Relaxed crystal structures

Ta6AlSb (Pm-3), relaxed in r2SCAN:
{"group": "Pm-3", "cell": {"a": 5.232}, "sites": [["Ta", "6f", 0.2471, 0, 0.5], ["Al", "1a", 0, 0, 0], ["Sb", "1b", 0.5, 0.5, 0.5]]}

Ta3Sb (Pm-3n), relaxed in r2SCAN:
{"group": "Pm-3n", "cell": {"a": 5.269}, "sites": [["Ta", "6c", 0.25, 0, 0.5], ["Sb", "2a", 0, 0, 0]]}

Ta6AlSb (Pm-3), relaxed in PBEsol:
{"group": "Pm-3", "cell": {"a": 5.201}, "sites": [["Ta", "6f", 0.2473, 0, 0.5], ["Al", "1a", 0, 0, 0], ["Sb", "1b", 0.5, 0.5, 0.5]]}

TaGaAl2 (I4/mmm), relaxed in r2SCAN:
{"group": "I4/mmm", "cell": {"a": 3.815, "c": 8.59}, "sites": [["Ta", "2a", 0, 0, 0], ["Ga", "2b", 0, 0, 0.5], ["Al", "4d", 0, 0.5, 0.25]]}

Ta3Al2Si4 (C2), relaxed in r2SCAN:
{"group": "C2", "cell": {"a": 4.826, "b": 8.382, "c": 6.693, "beta": 90.16}, "sites": [["Ta", "2a", 0, 0, 0], ["Ta", "4c", 0.2318, 0.2259, 0.6746], ["Al", "4c", 0.2457, 0.8982, 0.6622], ["Si", "2a", 0, 0.3357, 0], ["Si", "2a", 0, 0.6517, 0], ["Si", "4c", 0.2328, 0.5632, 0.6663]]}

Hf2Ta2Al3 (P6/mmm), relaxed in r2SCAN:
{"group": "P6/mmm", "cell": {"a": 5.205, "c": 5.289}, "sites": [["Hf", "2c", "1/3", "2/3", 0], ["Ta", "2e", 0, 0, 0.2377], ["Al", "3g", 0.5, 0, 0.5]]}

Ta3Al2Si4 (Fddd), relaxed in r2SCAN:
{"group": "Fddd", "origin": 1, "cell": {"a": 8.37, "b": 14.69, "c": 8.763}, "sites": [["Ta", "8a", 0, 0, 0], ["Ta", "16f", 0, 0.332, 0], ["Al", "16e", 0.3391, 0, 0], ["Si", "32h", 0.339, 0.3341, 0.0003]]}
